Relaxed surfaces of Ba2MgO3 (C2/c)

Miller indices refer to the conventional cell with roughly a = 6.0 Å, b = 11.6 Å, c = 12.7 Å, beta = 92.9°. A slab's termination, or an adsorbate's site, needn't be the most stable one. Unless it was free, the lattice is the bulk crystal's, which may come from another functional.

A (010) slab (16 Ba, 8 Mg and 24 O atoms), relaxed in r2SCAN:
48
Lattice="5.9049 0 0 0.6597 12.5983 0 0 0 26.1965" pbc="T T F"
Ba 1.566 1.847 8.023
Ba 4.669 4.453 8.023
O 4.009 1.699 8.351
O 2.226 4.6 8.351
Ba 1.833 7.243 8.981
Ba 5.061 11.654 8.981
O 5.001 6.627 9.189
O 1.893 12.271 9.189
O 3.447 9.449 9.442
O 0.165 3.15 10.132
Mg 4.445 2.069 10.244
Mg 1.79 4.23 10.244
Mg 4.811 8.338 10.191
Mg 2.083 10.56 10.191
O 0.495 9.449 10.286
O 3.117 3.15 11.229
O 4.533 0.396 11.282
O 1.702 5.903 11.282
Ba 1.507 0.936 11.506
Ba 4.728 5.363 11.506
O 4.457 7.943 12.16
O 2.438 10.955 12.16
Ba 1.848 8.225 12.516
Ba 5.047 10.672 12.516
Ba 4.47 1.926 13.681
Ba 1.764 4.373 13.681
O 1.175 1.644 14.036
O 5.06 4.656 14.036
Ba 4.789 7.236 14.69
Ba 2.105 11.662 14.69
O 1.91 6.695 14.915
O 4.984 12.203 14.915
O 0.495 9.449 14.967
O 3.117 3.15 15.91
Mg 1.529 2.039 16.006
Mg 4.706 4.261 16.006
Mg 1.822 8.368 15.952
Mg 5.072 10.529 15.952
O 3.447 9.449 16.064
O 0.165 3.15 16.754
O 1.719 0.328 17.007
O 4.516 5.972 17.007
Ba 4.456 0.944 17.216
Ba 1.779 5.355 17.216
O 1.386 7.998 17.846
O 5.508 10.9 17.846
Ba 4.848 8.146 18.173
Ba 2.046 10.752 18.173

A (10-1) slab (32 Ba, 16 Mg and 48 O atoms), relaxed in r2SCAN:
96
Lattice="11.4145 0 0 0 13.6466 0 0 0 25.6128" pbc="T T F"
Mg 0.059 3.337 8.247
Mg 5.648 10.16 8.247
Ba 8.055 3.334 8.366
Ba 4.417 4.238 8.425
Ba 9.067 10.157 8.366
Ba 1.29 11.062 8.425
O 1.904 3.724 8.513
O 10.325 4.848 8.535
O 3.803 10.548 8.513
O 6.797 11.672 8.535
O 5.836 1.934 8.578
O 11.286 8.758 8.578
O 10.469 1.805 8.817
Ba 1.245 6.388 8.768
O 6.653 8.628 8.817
Ba 4.462 13.211 8.768
O 6.849 5.378 9.208
O 10.273 12.201 9.208
O 3.805 6.6 9.377
O 1.902 13.423 9.377
Mg 11.374 0.193 9.549
Mg 5.748 7.016 9.549
Ba 9.035 6.787 9.593
Ba 8.087 13.61 9.593
Mg 5.746 2.108 10.525
Mg 11.376 8.931 10.525
Ba 2.275 2.274 10.662
Ba 3.433 9.097 10.662
O 7.632 2.41 11.014
O 9.49 9.233 11.014
O 4.543 3.582 11.063
O 1.165 10.406 11.063
O 4.807 0.52 11.207
Ba 10.178 3.074 11.238
O 0.9 7.344 11.207
Ba 6.943 9.898 11.238
O 11.268 0.517 11.506
O 5.853 7.34 11.506
O 1.084 4.314 11.836
O 4.623 11.137 11.836
Ba 6.877 4.863 11.944
O 9.428 5.66 11.915
Ba 10.244 11.686 11.944
O 7.694 12.483 11.915
Ba 3.31 5.771 11.983
Ba 2.398 12.594 11.983
Mg 11.388 5.916 12.2
Mg 5.734 12.74 12.2
Mg 0.026 0.921 13.412
Mg 5.681 7.745 13.412
Ba 8.105 1.067 13.629
Ba 9.017 7.89 13.629
O 1.987 1.178 13.698
Ba 4.537 1.975 13.669
O 3.72 8.001 13.698
Ba 1.17 8.798 13.669
O 10.33 2.524 13.776
O 6.791 9.347 13.776
O 0.146 6.321 14.106
O 5.561 13.144 14.106
Ba 1.236 3.763 14.375
O 6.607 6.317 14.406
Ba 4.471 10.587 14.375
O 10.515 13.141 14.406
O 6.872 3.255 14.55
O 3.783 4.428 14.598
O 10.25 10.079 14.55
O 1.925 11.251 14.598
Ba 9.14 4.564 14.951
Ba 7.982 11.387 14.951
Mg 5.669 4.73 15.087
Mg 0.038 11.553 15.087
Ba 2.38 0.051 16.02
Ba 3.328 6.874 16.02
Mg 0.04 6.645 16.064
Mg 5.667 13.468 16.064
O 7.609 0.238 16.236
O 9.512 7.061 16.236
O 4.566 1.46 16.405
O 1.141 8.283 16.405
Ba 10.169 0.45 16.845
O 0.945 5.033 16.795
Ba 6.953 7.273 16.845
O 4.762 11.856 16.795
O 5.578 4.903 17.035
O 0.129 11.727 17.035
O 1.09 1.989 17.077
O 9.51 3.113 17.1
O 4.618 8.813 17.077
O 7.611 9.937 17.1
Ba 6.997 2.599 17.188
Ba 3.359 3.504 17.247
Ba 10.125 9.423 17.188
Ba 2.348 10.327 17.247
Mg 11.356 3.501 17.366
Mg 5.766 10.324 17.366

A (041) slab (32 Ba, 16 Mg and 48 O atoms), relaxed in r2SCAN with the first 36 atoms held:
96
Lattice="5.9049 0 0 -1.6331 25.8349 0 0 0 28.3901" pbc="T T F"
O 3.447 13.003 11.878
Mg 1.822 11.965 12.099
O 2.329 16.768 12.141
Ba -0.816 17.263 12.135
Ba 1.475 2.589 12.967
O 4.236 3.084 12.962
Mg 4.742 7.887 13.003
O 3.117 6.849 13.224
O -0.465 14.868 13.399
Mg 1.493 5.818 13.472
Ba -0.502 21.108 13.466
O 5.74 0.491 13.67
O 4.565 9.719 13.737
O 2.817 21.425 13.831
Ba 1.805 9.269 13.946
Ba 2.121 14.739 13.865
Ba 2.467 24.131 13.94
Ba 2.151 18.661 14.02
O 1.455 11.975 14.054
O -0.294 23.681 14.148
O 0.165 7.074 14.216
Mg 4.412 1.747 14.413
Ba 4.774 12.292 14.419
O -1.168 18.532 14.487
O 2.788 0.716 14.661
O 1.669 4.481 14.924
Ba 4.43 4.976 14.918
Mg -0.47 25.513 14.882
O 1.943 16.632 15.745
Ba -0.817 16.137 15.75
Mg 2.449 21.434 15.787
O 0.825 20.397 16.008
O 4.78 2.581 16.182
Ba 4.743 8.82 16.249
Mg -0.8 19.365 16.255
O 3.447 14.039 16.453
Ba 2.352 19.877 7.989
O -0.08 20.041 8.271
Ba -0.598 22.745 8.263
Ba -0.736 17.327 8.544
O 0.804 24.795 8.457
O 2.683 22.254 8.672
O 1.69 17.255 8.953
Mg 1.341 0.322 9.087
Mg 2.404 24.149 9.246
O 3.93 25.336 9.306
Ba 2.122 14.846 10.163
O 4.818 15.505 10.215
Mg -0.508 20.139 10.196
O 3.771 19.077 10.31
O 1.815 1.254 10.699
Mg 2.148 18.074 10.687
Ba 1.681 7.679 10.769
O -0.656 21.973 10.878
O 0.484 12.825 11.042
Ba 4.331 0.919 11.088
O 5.129 7.837 11.072
Ba 4.745 10.625 11.139
Ba 2.448 21.552 11.196
Ba 4.546 5.128 11.335
O 2.132 24.187 11.332
O 2.018 10.052 11.45
O 0.823 19.344 11.416
Mg -0.862 14.067 11.582
Ba -0.478 24.463 11.618
O 1.014 5.128 11.721
O 2.217 23.339 16.434
Ba 1.41 2.519 16.603
O 1.969 9.145 16.554
Ba 1.815 11.792 16.68
Ba -0.483 22.784 16.748
Ba 1.565 6.436 16.822
O 3.777 20.588 16.849
O -0.931 25.488 16.799
O 4.99 11.418 17.007
Ba 2.553 25.668 17.115
Mg 2.132 15.318 17.182
O 4.542 6.156 17.268
O 0.512 14.319 17.562
O -0.56 17.914 17.646
Mg 4.79 13.264 17.655
Ba 2.127 18.56 17.706
O 1.742 4.256 18.532
Ba 4.378 4.001 18.594
Mg 2.035 9.175 18.596
O 3.866 8.727 18.922
O 2.583 16.122 18.929
Mg 4.862 7.119 19.05
O 0.855 7.669 19.063
O 1.679 11.064 19.235
Ba -0.883 16.091 19.319
Ba 4.987 10.757 19.617
O 4.384 13.385 19.59
Ba 1.961 13.525 19.851
O 4.833 5.635 20.331
Ba 1.473 5.789 20.522

A (001) slab (8 Ba, 4 Mg and 12 O atoms), relaxed in r2SCAN:
24
Lattice="5.9049 0 0 2.9525 5.7073 0 0 0 27.47" pbc="T T F"
O 0.675 1.296 8.101
Ba 4.155 1.427 8.362
O 4.465 3.716 9.264
Mg 4.048 5.664 9.442
Ba 7.042 3.3 9.466
O 2.442 0.988 10.537
O 8.328 5.671 10.549
Mg 6.715 5.699 11.61
Ba 3.785 3.374 11.866
O 6.391 3.771 12.081
Ba 0.803 1.189 12.777
O 3.943 1.091 13.247
O 3.595 4.616 14.223
Ba 6.735 4.518 14.693
O 1.147 1.936 15.389
Ba 3.753 2.333 15.604
Mg 0.823 0.009 15.86
O 5.115 0.037 16.921
O 5.096 4.719 16.933
Mg 3.49 0.043 18.028
Ba 6.401 2.407 18.004
O 3.073 1.992 18.206
Ba 3.383 4.28 19.108
O 6.863 4.411 19.369
